Relaxed structures from a DFT study of an N vacancy near the interface of Si3N4 on Si(001)

They can include metastable forms and reference structures, such as a clean host or a free molecule. Learned potentials proposed many of the starting structures, and made any amorphous part.

A periodic cell (H36N143Si326, charge -1), relaxed in HSE06:
505
Lattice="11.5491 11.5491 0 -11.5491 11.5491 0 0.5542 0.4135 28.1478" pbc="T T T"
Si -4.984 8.918 0.049
Si 6.554 8.948 0.026
N 6.871 15.078 0.039
N -0.128 5.03 0.097
N 6.546 10.635 0.121
N -4.666 15.08 0.054
N -0.135 16.559 0.119
H 0.077 6.012 0.224
N -4.954 10.591 0.234
H 0.091 17.535 0.26
N -7.497 15.484 0.475
N 4.042 15.497 0.467
N 4.151 11.781 0.572
N -7.401 11.711 0.674
Si -1.815 11.989 0.841
Si 9.704 12.007 0.796
Si -1.615 4.556 0.967
Si -1.828 8.462 0.967
Si -1.626 16.102 0.984
Si -1.835 20.025 0.961
Si 2.488 15.01 1.142
Si 2.492 3.466 1.154
Si 2.545 11.522 1.232
Si -5.899 15.338 1.223
Si 5.644 15.348 1.212
Si -9.024 11.502 1.291
Si 2.824 7.719 1.352
Si 5.638 11.411 1.408
Si 2.819 19.265 1.368
Si -5.9 11.37 1.486
Si -6.336 7.818 1.572
Si 5.218 7.83 1.556
Si -1.579 2.369 2.213
Si -1.575 13.916 2.232
Si 2.131 5.657 2.354
Si -1.77 6.382 2.375
Si 2.126 17.2 2.357
Si -1.775 17.94 2.377
Si -5.661 5.795 2.52
Si -1.911 10.186 2.5
Si 9.63 10.206 2.486
Si -5.659 17.351 2.516
Si -9.398 9.62 2.619
Si 2.168 9.639 2.582
Si -5.552 13.452 2.592
Si 5.992 13.462 2.574
Si -9.278 13.362 2.724
Si 2.271 13.354 2.705
Si 5.715 9.678 2.932
Si -5.831 9.637 2.985
Si 0.188 6.049 3.706
Si -3.509 13.704 3.735
Si 8.037 13.708 3.721
Si 0.183 17.6 3.708
Si 0.2 2.15 3.793
Si -3.667 6.043 3.775
Si 0.105 9.875 3.777
Si 0.208 13.701 3.798
Si -3.671 17.597 3.776
Si 0.086 21.422 3.787
Si 3.972 5.767 3.893
Si 3.968 17.31 3.896
Si -3.715 9.833 3.977
Si 7.823 9.847 3.955
Si -7.398 13.476 4.071
Si 4.149 13.474 4.057
Si 3.842 9.734 4.224
Si -7.716 9.72 4.254
Si -3.619 4.073 5.119
Si 0.18 4.106 5.118
Si 0.173 7.919 5.148
Si -3.618 15.625 5.123
Si 0.184 15.657 5.121
Si 0.163 0.224 5.199
Si 7.852 7.885 5.244
Si -3.652 11.813 5.236
Si 0.168 11.77 5.197
Si 7.894 11.818 5.227
Si 0.162 19.466 5.155
Si 3.953 7.697 5.318
Si -3.688 7.871 5.256
Si -7.499 15.474 5.309
Si 4.047 15.468 5.308
Si 3.947 19.232 5.335
Si -7.542 11.668 5.508
Si 4.007 11.669 5.497
Si -1.723 4.054 6.521
Si -1.721 15.604 6.523
Si 2.064 4.028 6.566
Si -5.617 7.83 6.606
Si -1.732 7.849 6.561
Si 2.028 7.843 6.614
Si 5.931 7.838 6.601
Si -1.736 11.724 6.606
Si 9.807 11.727 6.604
Si -5.527 15.579 6.566
Si 2.065 15.579 6.57
Si 6.021 15.575 6.563
Si -1.745 19.402 6.561
Si 2.018 19.387 6.624
Si -5.534 11.731 6.694
Si 6.014 11.733 6.687
Si -9.538 11.751 6.693
Si 2.015 11.75 6.69
Si -1.74 2.147 7.921
Si -1.735 5.941 7.943
Si -1.737 13.696 7.921
Si -1.74 17.494 7.943
Si 2.038 2.153 7.99
Si -5.581 5.924 7.965
Si 2.058 5.929 7.96
Si 5.969 5.931 7.962
Si -5.576 9.749 7.978
Si -9.482 9.765 7.976
Si -1.74 9.762 7.954
Si 2.072 9.765 7.973
Si 5.973 9.755 7.976
Si 9.805 9.766 7.954
Si -5.572 13.694 7.984
Si 2.04 13.7 7.989
Si 5.977 13.693 7.984
Si 2.054 17.476 7.968
Si -3.662 5.943 9.315
Si 0.167 5.926 9.336
Si 4.01 5.957 9.287
Si -3.662 9.734 9.34
Si 0.172 9.74 9.348
Si 7.884 9.739 9.342
Si -7.531 9.77 9.306
Si 4.02 9.774 9.306
Si -7.542 13.703 9.297
Si -3.64 13.698 9.318
Si 0.138 13.697 9.349
Si 4.008 13.702 9.298
Si 7.907 13.698 9.32
Si -3.664 17.497 9.316
Si 0.161 17.479 9.339
Si 4.009 17.501 9.289
Si 0.135 2.148 9.35
Si 0.167 21.294 9.351
Si -7.534 11.731 10.593
Si -3.657 11.729 10.6
Si 0.173 11.72 10.619
Si 4.017 11.732 10.598
Si 7.889 11.732 10.605
Si 11.713 11.723 10.625
Si -3.671 4.063 10.719
Si 0.165 4.058 10.742
Si 3.997 4.071 10.681
Si -3.676 7.814 10.74
Si 0.184 7.811 10.74
Si 4.015 7.847 10.699
Si 7.871 7.82 10.741
Si -3.67 15.615 10.715
Si 0.168 15.608 10.74
Si 3.998 15.617 10.685
Si 0.179 19.367 10.743
Si 4.014 19.391 10.699
Si -5.599 11.768 11.916
Si 5.949 11.772 11.925
Si -1.744 11.666 11.953
Si 9.797 11.672 11.966
Si -9.448 11.753 11.952
Si 2.103 11.752 11.957
Si -5.636 15.636 12.041
Si 5.913 15.632 12.047
Si -1.752 4.07 12.09
Si 2.108 4.081 12.094
Si -5.632 7.823 12.097
Si -1.745 7.773 12.096
Si 2.119 7.83 12.121
Si 5.917 7.832 12.099
Si -1.749 15.624 12.083
Si 2.109 15.626 12.097
Si -1.75 19.339 12.102
Si 2.118 19.377 12.118
Si -1.727 13.606 13.244
Si 2.144 2.103 13.345
Si -1.74 9.748 13.333
Si -5.571 9.864 13.269
Si 2.073 9.856 13.331
Si 5.976 9.871 13.28
Si 9.806 13.609 13.266
Si -5.666 13.673 13.302
Si 5.882 13.674 13.319
Si 2.072 21.402 13.323
Si 9.795 9.761 13.354
Si 2.148 13.65 13.354
Si -1.746 5.915 13.591
Si 2.138 5.933 13.6
Si 5.879 5.917 13.556
Si -1.741 17.474 13.58
Si 2.138 17.478 13.6
Si 5.881 17.459 13.563
Si -3.679 13.568 14.49
Si 7.856 13.573 14.53
Si 0.179 2.028 14.589
Si -3.669 9.716 14.647
Si -7.505 10.019 14.559
Si 4.044 10.025 14.572
Si 0.18 13.573 14.59
Si 7.863 9.743 14.68
Si 0.155 9.778 14.711
Si 0.158 21.329 14.71
Si -7.526 13.747 14.775
Si 4.024 13.741 14.795
Si -3.735 5.841 14.92
Si -3.728 17.407 14.899
Si 0.209 5.926 14.987
Si 0.211 17.474 14.983
Si 4.022 5.924 15.11
Si 4.023 17.471 15.112
Si -3.67 11.704 15.86
Si 7.851 11.727 15.925
Si -7.439 8.218 15.962
Si 4.103 8.225 15.972
Si 0.088 11.727 16.016
Si 11.646 11.73 16.013
Si -3.656 15.297 16.022
Si 0.171 3.792 16.096
Si -3.772 7.863 16.14
Si 7.771 7.87 16.144
Si -7.536 11.83 16.103
Si 4.008 11.83 16.133
Si 0.174 15.339 16.095
Si 7.867 15.288 16.083
Si 0.275 7.983 16.248
Si 0.284 19.53 16.242
Si -7.547 15.357 16.561
Si 3.995 15.353 16.58
H -1.949 9.802 17.136
H 9.619 9.812 17.114
Si -1.748 3.155 17.287
Si -1.816 8.314 17.324
Si -5.487 11.694 17.299
Si -1.874 12.227 17.269
Si 9.691 12.233 17.279
Si -1.752 14.703 17.272
Si -1.809 19.871 17.306
Si -5.646 8.533 17.44
Si 2.336 8.695 17.394
Si 6.03 11.709 17.389
Si -9.553 11.793 17.389
Si 1.979 11.792 17.402
Si 2.351 20.232 17.388
Si 5.898 8.535 17.453
Si -5.34 14.773 17.563
Si 1.814 3.313 17.729
Si 6.173 14.765 17.654
Si 1.807 14.859 17.739
N -5.456 10.141 18.116
N 6.082 10.136 18.163
N -9.441 10.249 18.239
N 2.089 10.255 18.259
N -5.152 13.101 18.306
N 1.624 1.646 18.46
N 2.756 7.463 18.546
N 6.285 13.103 18.463
N 1.615 13.194 18.477
N 2.768 18.984 18.536
N -5.91 7.391 18.72
N 5.642 7.39 18.727
H 6.351 6.664 18.771
N -4.869 15.929 18.831
N -1.741 3.992 18.877
N 1.328 4.523 18.933
H -5.146 6.741 18.866
H 0.033 7.203 18.896
H -4.765 10.114 18.872
H 6.81 10.093 18.884
N -1.741 15.554 18.852
H 0.041 18.749 18.881
N 6.655 15.878 18.952
N 1.336 16.066 18.952
N 3.987 5.131 19.359
Si 4.165 6.851 19.397
N -0.424 9.878 19.442
Si -1.631 11.143 19.389
Si 9.945 11.158 19.395
N 4.019 16.652 19.432
Si 4.176 18.387 19.401
N -0.407 21.439 19.43
Si 1.353 7.343 19.546
Si 1.359 18.893 19.534
Si -1.739 8.714 19.642
Si -3.334 15.639 19.635
Si -1.72 20.271 19.617
Si -3.316 4.066 19.679
Si -0.214 4.242 19.768
Si 1.236 10.146 19.799
Si -0.227 15.793 19.758
Si 1.257 21.71 19.78
Si 0.804 1.37 20.039
Si 0.766 12.914 20.041
Si -6.198 15.835 20.026
N -2.8 10.075 20.131
N 8.767 10.086 20.122
Si -5.159 13.232 20.067
Si 2.479 4.892 20.245
N -0.891 12.413 20.201
N 10.69 12.425 20.207
Si 6.422 13.251 20.226
Si 5.371 15.855 20.19
N -6.541 14.218 20.344
Si 2.471 16.455 20.261
H -1.513 13.192 20.386
H 10.074 13.202 20.413
N -3.781 14.207 20.549
N 1.645 20.291 20.536
N 1.635 8.734 20.566
N 7.836 14.174 20.627
N 0.521 2.925 20.656
N 5.105 14.26 20.702
N 0.47 14.464 20.657
N 1.75 6.329 20.81
N -9.936 11.543 20.785
N 1.583 11.54 20.803
N 1.746 17.894 20.813
H -7.524 10.24 20.868
H 3.984 10.235 20.905
N -2.257 7.776 21.02
N -2.249 19.32 20.985
N -3.141 5.051 21.091
H 6.127 8.657 21.076
N -3.17 16.608 21.065
N 4.163 7.159 21.174
H -5.471 8.697 21.214
N 4.16 18.722 21.175
N -0.586 5.062 21.281
N -0.615 16.608 21.264
N -5.553 12.149 21.35
Si 2.588 7.706 21.534
N 5.99 12.127 21.511
N -5.769 16.613 21.512
H -5 17.265 21.453
Si 2.587 19.287 21.522
H -5.018 5.777 21.616
Si 8.359 9.23 21.597
Si -3.21 9.253 21.631
Si -1.942 6.157 21.702
N 6.631 9.248 21.733
N 5.778 16.654 21.664
Si -1.968 17.696 21.673
N 3.114 4.358 21.781
N -4.924 9.311 21.813
N 3.086 15.928 21.806
N -7.541 10.402 21.873
N 3.986 10.418 21.908
Si -6.553 13.601 22.028
Si -0.359 15.018 22.038
Si -3.348 15.137 21.969
Si 8.342 15.138 21.997
Si -0.246 3.486 22.061
Si 4.326 5.652 22.162
Si -8.844 11.506 22.202
Si 2.636 11.485 22.232
Si 4.876 13.352 22.157
Si 4.28 17.254 22.206
Si 5.703 10.591 22.297
Si -5.849 10.722 22.267
N -8.293 13.113 22.332
N -1.723 2.775 22.386
N 3.159 13.135 22.362
N -1.842 14.324 22.367
H 0.085 8.684 22.475
H 0.062 20.318 22.482
Si 2.608 3.064 22.839
H -0.607 11.599 22.839
H 11.038 11.58 22.82
Si 2.479 14.667 22.826
N -0.228 19.53 23.047
N -0.226 7.929 23.073
N 2.418 8.072 23.119
N 2.423 19.638 23.109
N 0.897 3.044 23.225
N 8.98 9.557 23.225
N 0.791 14.604 23.205
N -2.578 9.577 23.257
N -2.269 6.433 23.427
N -2.259 17.986 23.406
N -3.596 15.406 23.703
N 8.027 15.357 23.703
Si -1.723 8.107 23.833
N 2.045 10.846 23.794
N -9.444 10.867 23.785
N 10.902 11.54 23.828
N -0.732 11.584 23.848
N 5.434 13.585 23.816
Si -1.721 19.648 23.815
N 4.282 5.903 23.875
N 8.234 12.506 23.872
Si -2.502 14.007 23.913
Si 9.139 13.965 23.906
N 4.215 17.494 23.911
Si 1.118 18.994 23.933
Si 1.137 7.387 23.951
N 6.061 10.832 24.006
N -5.626 11.02 24.021
N -3.442 12.581 23.985
N 1.444 5.749 24.099
N 1.364 17.352 24.103
H 4.422 7.948 24.238
H -7.083 7.986 24.23
Si -2.405 11.146 24.233
Si 9.24 11.09 24.186
Si 2.645 9.259 24.307
Si 2.673 20.831 24.288
N 3.223 3.442 24.375
Si 6.592 12.441 24.445
N 3.06 15.075 24.37
H 0.688 5.234 24.54
Si -3.15 5.329 24.48
H 0.599 16.839 24.528
Si -3.155 16.907 24.473
Si -5.131 12.631 24.611
Si 2.918 5.123 24.727
N 4.286 8.847 24.69
N -7.242 8.879 24.68
Si 2.826 16.752 24.747
Si 0.479 2.749 24.842
Si 0.752 11.557 24.774
Si 0.417 14.312 24.833
Si 0.824 23.106 24.775
N -4.51 6.285 24.891
N -4.492 17.882 24.893
Si 5.527 5.628 25.01
N -1.291 14.123 25.046
Si 5.486 17.189 25.016
N -1.233 2.526 25.066
Si -6.926 14.231 25.135
Si 4.449 14.343 25.062
N 1.402 8.427 25.327
Si 5.553 9.78 25.286
Si -6.024 9.874 25.271
N 1.413 20.01 25.313
N 1.263 13.046 25.536
N -1.447 19.965 25.543
N 1.321 1.493 25.561
N -1.451 8.404 25.557
N -6.254 15.683 25.799
N 5.217 15.688 25.785
N 0.423 4.093 25.903
N -2.748 10.843 25.908
N 8.807 10.843 25.859
N 0.396 15.644 25.91
N -2.422 4.886 26.011
N -2.435 16.473 26.013
N 0.339 10.714 26.15
N 0.357 22.28 26.149
Si -1.217 3.735 26.245
N 6.572 12.56 26.19
Si -1.25 15.305 26.245
Si 0.119 20.606 26.247
N -4.561 8.849 26.289
N 6.981 8.848 26.291
Si 0.109 9.037 26.254
N 3.913 13.272 26.304
Si -4.787 7.083 26.433
Si 6.766 7.081 26.449
Si -2.731 9.222 26.362
Si 8.823 9.231 26.352
N -4.971 12.505 26.365
N -7.608 13.286 26.443
N 2.855 5.284 26.472
N 4.753 10.579 26.531
N 2.811 16.886 26.491
N 5.197 6.51 26.559
N -6.801 10.561 26.595
N 5.187 18.068 26.56
Si 2.296 13.264 26.933
H -7.525 9.994 27.009
H 4.021 10.047 26.976
Si 7.995 11.939 27.034
Si 5.033 12.185 26.998
Si -9.237 13.27 26.988
Si 4.476 5.037 27.065
Si -3.539 11.904 27.128
Si -6.522 12.155 27.114
Si 4.438 16.613 27.068
Si 1.442 4.575 27.161
Si 1.42 16.118 27.166
H -1.272 3.256 27.629
H -1.334 14.8 27.619
Si -2.966 5.084 27.673
N -3.773 6.577 27.684
Si -2.967 16.645 27.684
N -3.775 18.139 27.711
Si 0.45 11.066 27.829
Si 0.443 22.63 27.829
N 9.02 12.877 27.912
N 2.067 14.727 27.94
N 2.045 3.19 27.977
N 0.056 9.245 28.025
N -9.529 11.887 28.045
N 2.034 11.883 27.993
N -2.497 12.86 27.964
N 0.045 20.809 28.018
H -3.166 7.306 28.05
H 2.997 8.312 28.07
N -2.7 8.967 28.068
N 8.839 9.001 28.06
H -3.771 14.528 28.143
H 7.77 14.526 28.136
H -3.173 18.868 28.079
H 2.988 19.868 28.089
